Relaxed structures from a DFT study of H2O adsorbed on TiN(111), with a full layer of O in the places of the next N, and H on one O in three

They can include metastable forms and reference structures, such as a clean host or a free molecule. Learned potentials proposed many of the starting structures, and made any amorphous part.

A slab (H6N36O25Ti48), relaxed in r2SCAN+rVV10 with the first 48 atoms held:
115
Lattice="10.3475 0 0 -5.1737 8.9612 0 0 0 27" pbc="T T F"
O 1.725 0 5
O 6.898 0 5
O -0.862 1.494 5
O 4.311 1.494 5
O 1.725 2.987 5
O 6.898 2.987 5
O -0.862 4.481 5
O 4.311 4.481 5
O -3.449 5.974 5
O 1.725 5.974 5
O -0.862 7.468 5
O 4.311 7.468 5
Ti 3.449 0 5.95
Ti 8.623 0 5.95
Ti 0.862 1.494 5.95
Ti 6.036 1.494 5.95
Ti -1.725 2.987 5.95
Ti 3.449 2.987 5.95
Ti 0.862 4.481 5.95
Ti 6.036 4.481 5.95
Ti -1.725 5.974 5.95
Ti 3.449 5.974 5.95
Ti -4.311 7.468 5.95
Ti 0.862 7.468 5.95
N 0 0 7.17
N 5.174 0 7.17
N 2.587 1.494 7.17
N 7.761 1.494 7.17
N 0 2.987 7.17
N 5.174 2.987 7.17
N -2.587 4.481 7.17
N 2.587 4.481 7.17
N 0 5.974 7.17
N 5.174 5.974 7.17
N -2.587 7.468 7.17
N 2.587 7.468 7.17
Ti 1.725 0 8.389
Ti 6.898 0 8.389
Ti -0.862 1.494 8.389
Ti 4.311 1.494 8.389
Ti 1.725 2.987 8.389
Ti 6.898 2.987 8.389
Ti -0.862 4.481 8.389
Ti 4.311 4.481 8.389
Ti -3.449 5.974 8.389
Ti 1.725 5.974 8.389
Ti -0.862 7.468 8.389
Ti 4.311 7.468 8.389
N 0.861 1.497 9.616
N 6.034 1.498 9.617
N -1.72 2.988 9.617
N 3.453 2.987 9.617
N 0.86 4.477 9.615
N 6.034 4.477 9.613
N -1.726 5.978 9.615
N 3.446 5.978 9.615
N -4.308 7.468 9.615
N 0.866 7.468 9.617
N -1.726 8.958 9.613
N 3.446 8.958 9.613
Ti 5.171 0 10.839
Ti 10.343 -0.001 10.835
Ti 2.585 1.493 10.839
Ti 7.761 1.492 10.84
Ti 2.587 4.481 10.84
Ti 7.759 4.479 10.839
Ti -0.003 5.973 10.839
Ti 5.169 5.974 10.835
Ti 0.004 2.987 10.857
Ti 5.177 2.991 10.857
Ti -2.585 7.469 10.855
Ti 2.59 7.469 10.858
N -0.857 1.502 12.07
N 4.314 1.499 12.072
N 1.712 2.988 12.07
N 6.885 2.987 12.071
N -0.858 4.473 12.073
N 4.318 4.47 12.071
N -3.44 5.976 12.061
N 1.731 5.982 12.069
N -0.877 7.468 12.072
N 4.294 7.468 12.067
N -3.439 8.957 12.062
N 1.732 8.951 12.069
Ti 0.901 1.424 13.25
Ti 0.785 7.468 13.247
Ti 5.976 7.469 13.207
Ti 3.489 0.059 13.277
Ti 8.667 0.07 13.259
Ti 6.079 1.425 13.25
Ti 3.368 2.983 13.251
Ti 8.541 2.992 13.251
Ti 0.907 4.551 13.258
Ti 6.076 4.552 13.257
Ti -1.685 5.917 13.271
Ti 3.493 5.906 13.252
O 5.176 0 14.268
O 2.582 1.487 14.273
O 7.761 1.49 14.271
O 2.587 4.478 14.271
O 7.755 4.481 14.273
O 0.003 5.969 14.268
O 5.177 5.977 14.288
O 5.177 8.954 14.288
O -0.001 2.986 14.384
O 5.173 2.983 14.385
O -2.588 7.465 14.36
O 2.585 7.465 14.387
H -0.005 2.996 15.347
H 5.169 2.963 15.347
H -2.868 7.465 15.316
H 2.544 7.46 15.349
H 5.786 6.72 16.129
H -4.557 8.228 16.12
O -4.095 7.474 16.523

A slab (H6N36O25Ti48), relaxed in r2SCAN+rVV10 with the first 48 atoms held:
115
Lattice="10.3475 0 0 -5.1737 8.9612 0 0 0 27" pbc="T T F"
O 1.725 0 5
O 6.898 0 5
O -0.862 1.494 5
O 4.311 1.494 5
O 1.725 2.987 5
O 6.898 2.987 5
O -0.862 4.481 5
O 4.311 4.481 5
O -3.449 5.974 5
O 1.725 5.974 5
O -0.862 7.468 5
O 4.311 7.468 5
Ti 3.449 0 5.95
Ti 8.623 0 5.95
Ti 0.862 1.494 5.95
Ti 6.036 1.494 5.95
Ti -1.725 2.987 5.95
Ti 3.449 2.987 5.95
Ti 0.862 4.481 5.95
Ti 6.036 4.481 5.95
Ti -1.725 5.974 5.95
Ti 3.449 5.974 5.95
Ti -4.311 7.468 5.95
Ti 0.862 7.468 5.95
N 0 0 7.17
N 5.174 0 7.17
N 2.587 1.494 7.17
N 7.761 1.494 7.17
N 0 2.987 7.17
N 5.174 2.987 7.17
N -2.587 4.481 7.17
N 2.587 4.481 7.17
N 0 5.974 7.17
N 5.174 5.974 7.17
N -2.587 7.468 7.17
N 2.587 7.468 7.17
Ti 1.725 0 8.389
Ti 6.898 0 8.389
Ti -0.862 1.494 8.389
Ti 4.311 1.494 8.389
Ti 1.725 2.987 8.389
Ti 6.898 2.987 8.389
Ti -0.862 4.481 8.389
Ti 4.311 4.481 8.389
Ti -3.449 5.974 8.389
Ti 1.725 5.974 8.389
Ti -0.862 7.468 8.389
Ti 4.311 7.468 8.389
N 0.861 1.499 9.616
N 6.035 1.497 9.616
N -1.721 2.989 9.616
N 3.453 2.986 9.616
N 0.861 4.478 9.614
N 6.034 4.476 9.613
N -1.725 5.979 9.617
N 3.448 5.978 9.615
N -4.307 7.468 9.615
N 0.866 7.468 9.615
N -1.726 8.957 9.615
N 3.447 8.958 9.612
Ti 0.003 0.001 10.835
Ti 2.585 1.491 10.84
Ti 7.763 1.492 10.838
Ti 2.59 4.481 10.838
Ti 7.759 4.481 10.841
Ti 0.001 5.973 10.84
Ti 5.177 5.971 10.836
Ti 0.001 8.96 10.841
Ti 0 2.99 10.856
Ti 5.174 2.989 10.857
Ti -2.591 7.47 10.857
Ti 2.587 7.47 10.855
N -0.857 1.503 12.068
N 4.315 1.503 12.069
N 1.711 2.987 12.071
N 6.885 2.988 12.07
N -0.856 4.469 12.071
N 4.319 4.469 12.069
N -3.444 5.981 12.068
N 1.724 5.985 12.067
N -0.869 7.468 12.075
N 4.303 7.468 12.059
N 1.726 8.948 12.068
N -3.442 8.952 12.069
Ti 8.646 0.062 13.242
Ti -1.685 5.905 13.249
Ti 3.473 5.913 13.236
Ti 5.962 7.468 13.236
Ti 3.489 0.071 13.257
Ti 0.896 1.419 13.253
Ti 6.078 1.425 13.251
Ti 3.367 2.987 13.253
Ti 8.54 2.989 13.253
Ti 0.904 4.552 13.259
Ti 6.07 4.556 13.26
Ti 0.796 7.469 13.28
O 5.168 0 14.27
O 2.583 1.49 14.271
O 7.762 1.491 14.267
O 2.587 4.478 14.267
O 7.756 4.479 14.27
O -0.005 5.968 14.27
O 5.164 5.978 14.292
O 5.164 8.953 14.291
O -0.003 2.985 14.385
O 5.171 2.983 14.385
O -2.588 7.465 14.385
O 2.592 7.465 14.362
H -0.004 2.995 15.348
H 5.17 2.962 15.348
H -2.564 7.46 15.347
H 2.874 7.463 15.318
H 4.559 6.712 16.094
H 4.559 8.217 16.093
O 4.103 7.465 16.505

A slab (H6N36O25Ti48), relaxed in rev-vdW-DF2 with the first 48 atoms held:
115
Lattice="10.362 0 0 -5.181 8.9737 0 0 0 27.0378" pbc="T T F"
O 1.727 0 5.007
O 6.908 0 5.007
O -0.863 1.496 5.007
O 4.317 1.496 5.007
O 1.727 2.991 5.007
O 6.908 2.991 5.007
O -0.863 4.487 5.007
O 4.317 4.487 5.007
O -3.454 5.982 5.007
O 1.727 5.982 5.007
O -0.863 7.479 5.007
O 4.317 7.479 5.007
Ti 3.454 0 5.958
Ti 8.635 0 5.958
Ti 0.863 1.496 5.958
Ti 6.045 1.496 5.958
Ti -1.727 2.991 5.958
Ti 3.454 2.991 5.958
Ti 0.863 4.487 5.958
Ti 6.045 4.487 5.958
Ti -1.727 5.982 5.958
Ti 3.454 5.982 5.958
Ti -4.317 7.479 5.958
Ti 0.863 7.479 5.958
N 0 0 7.18
N 5.181 0 7.18
N 2.591 1.496 7.18
N 7.772 1.496 7.18
N 0 2.991 7.18
N 5.181 2.991 7.18
N -2.591 4.487 7.18
N 2.591 4.487 7.18
N 0 5.982 7.18
N 5.181 5.982 7.18
N -2.591 7.479 7.18
N 2.591 7.479 7.18
Ti 1.727 0 8.401
Ti 6.908 0 8.401
Ti -0.863 1.496 8.401
Ti 4.317 1.496 8.401
Ti 1.727 2.991 8.401
Ti 6.908 2.991 8.401
Ti -0.863 4.487 8.401
Ti 4.317 4.487 8.401
Ti -3.454 5.982 8.401
Ti 1.727 5.982 8.401
Ti -0.863 7.479 8.401
Ti 4.317 7.479 8.401
N 0.862 1.499 9.629
N 6.042 1.499 9.63
N -1.722 2.991 9.629
N 3.458 2.991 9.63
N 0.863 4.483 9.628
N 6.043 4.484 9.626
N -1.728 5.986 9.628
N 3.451 5.987 9.629
N -4.314 7.479 9.628
N 0.867 7.479 9.629
N -1.729 8.971 9.627
N 3.451 8.971 9.628
Ti 7.772 4.482 10.85
Ti 5.177 5.981 10.85
Ti 5.18 0 10.856
Ti 2.59 1.494 10.856
Ti 7.77 1.498 10.856
Ti 0.002 2.993 10.871
Ti 5.184 2.998 10.873
Ti 2.593 4.487 10.856
Ti -0.003 5.98 10.853
Ti -2.589 7.48 10.87
Ti 2.591 7.481 10.871
Ti 5.18 8.97 10.853
N -0.859 1.506 12.084
N 4.319 1.499 12.088
N 1.714 2.993 12.085
N 6.897 2.99 12.084
N -0.856 4.475 12.083
N 4.322 4.477 12.084
N -3.451 5.988 12.072
N 1.733 5.992 12.084
N -0.875 7.484 12.082
N 4.303 7.479 12.083
N -3.443 8.966 12.082
N 1.734 8.963 12.085
Ti 3.487 0.058 13.304
Ti 8.676 0.073 13.276
Ti 0.902 1.427 13.268
Ti 6.084 1.428 13.267
Ti 3.376 2.991 13.267
Ti 8.554 3.001 13.271
Ti 0.906 4.559 13.276
Ti 6.082 4.551 13.257
Ti -1.686 5.933 13.253
Ti 3.503 5.917 13.271
Ti 0.784 7.477 13.269
Ti 5.981 7.489 13.253
O 2.588 1.497 14.296
O 7.771 1.496 14.296
O -2.593 4.495 14.317
O 2.591 4.486 14.296
O -0.003 5.978 14.293
O 5.19 5.984 14.318
O 0.003 8.973 14.296
O 5.178 8.969 14.292
O 0 2.989 14.409
O 5.18 2.99 14.41
O -2.596 7.468 14.387
O 2.589 7.477 14.409
H 0.01 2.975 15.382
H 5.166 2.965 15.383
H -2.741 7.22 15.355
H 2.572 7.478 15.382
H -2.927 5.375 16.14
H 6.117 6.131 16.125
O -3.359 6.157 16.549

A slab (H6N36O25Ti48), relaxed in vdW-DF2 with the first 48 atoms held:
115
Lattice="10.6041 0 0 -5.3021 9.1834 0 0 0 27.6696" pbc="T T F"
O 1.768 0 5.124
O 7.069 0 5.124
O -0.883 1.531 5.124
O 4.418 1.531 5.124
O 1.768 3.061 5.124
O 7.069 3.061 5.124
O -0.883 4.592 5.124
O 4.418 4.592 5.124
O -3.535 6.122 5.124
O 1.768 6.122 5.124
O -0.883 7.653 5.124
O 4.418 7.653 5.124
Ti 3.534 0 6.098
Ti 8.837 0 6.098
Ti 0.883 1.531 6.098
Ti 6.186 1.531 6.098
Ti -1.768 3.061 6.098
Ti 3.534 3.061 6.098
Ti 0.883 4.592 6.098
Ti 6.186 4.592 6.098
Ti -1.768 6.122 6.098
Ti 3.534 6.122 6.098
Ti -4.418 7.653 6.098
Ti 0.883 7.653 6.098
N 0 0 7.348
N 5.302 0 7.348
N 2.651 1.531 7.348
N 7.953 1.531 7.348
N 0 3.061 7.348
N 5.302 3.061 7.348
N -2.651 4.592 7.348
N 2.651 4.592 7.348
N 0 6.122 7.348
N 5.302 6.122 7.348
N -2.651 7.653 7.348
N 2.651 7.653 7.348
Ti 1.768 0 8.597
Ti 7.069 0 8.597
Ti -0.883 1.531 8.597
Ti 4.418 1.531 8.597
Ti 1.768 3.061 8.597
Ti 7.069 3.061 8.597
Ti -0.883 4.592 8.597
Ti 4.418 4.592 8.597
Ti -3.535 6.122 8.597
Ti 1.768 6.122 8.597
Ti -0.883 7.653 8.597
Ti 4.418 7.653 8.597
N 6.183 4.588 9.85
N 0.882 1.535 9.853
N 6.183 1.535 9.854
N -1.761 3.062 9.852
N 3.54 3.061 9.854
N 0.882 4.587 9.851
N -1.769 6.127 9.851
N 3.532 6.128 9.852
N -4.414 7.654 9.851
N 0.888 7.654 9.853
N -1.77 9.18 9.851
N 3.531 9.18 9.851
Ti 2.65 1.529 11.1
Ti 7.952 1.533 11.1
Ti 0.003 3.064 11.131
Ti 5.306 3.069 11.132
Ti 2.654 4.592 11.1
Ti 7.953 4.588 11.095
Ti -0.003 6.12 11.097
Ti 5.298 6.121 11.095
Ti -2.649 7.656 11.13
Ti 2.652 7.657 11.131
Ti -0.001 9.182 11.1
Ti 5.301 9.179 11.097
N -0.879 1.539 12.366
N 4.421 1.534 12.369
N 1.756 3.063 12.367
N 7.06 3.061 12.366
N -0.877 4.581 12.366
N 4.423 4.584 12.366
N -3.532 6.127 12.356
N 1.772 6.13 12.366
N -0.894 7.657 12.365
N 4.406 7.653 12.366
N -3.526 9.177 12.365
N 1.774 9.175 12.367
Ti 3.578 0.074 13.614
Ti 8.885 0.086 13.59
Ti 0.929 1.451 13.58
Ti 6.233 1.452 13.579
Ti 3.443 3.063 13.579
Ti 8.742 3.073 13.584
Ti 0.934 4.676 13.59
Ti 6.23 4.669 13.57
Ti 3.592 6.046 13.584
Ti -1.719 6.059 13.567
Ti 0.792 7.653 13.58
Ti 6.107 7.663 13.567
O 5.304 -0.001 14.606
O 2.649 1.532 14.606
O 7.953 1.531 14.606
O -2.654 4.599 14.625
O 2.652 4.592 14.606
O -0.002 6.118 14.603
O 5.31 6.124 14.625
O 5.299 9.18 14.603
O 0 3.06 14.724
O 5.3 3.059 14.724
O -2.653 7.649 14.704
O 2.65 7.653 14.724
H 0.009 3.047 15.694
H 5.286 3.034 15.694
H -2.754 7.475 15.672
H 2.635 7.654 15.694
H -3.009 5.51 16.603
H 6.277 6.272 16.603
O -3.438 6.288 17.006
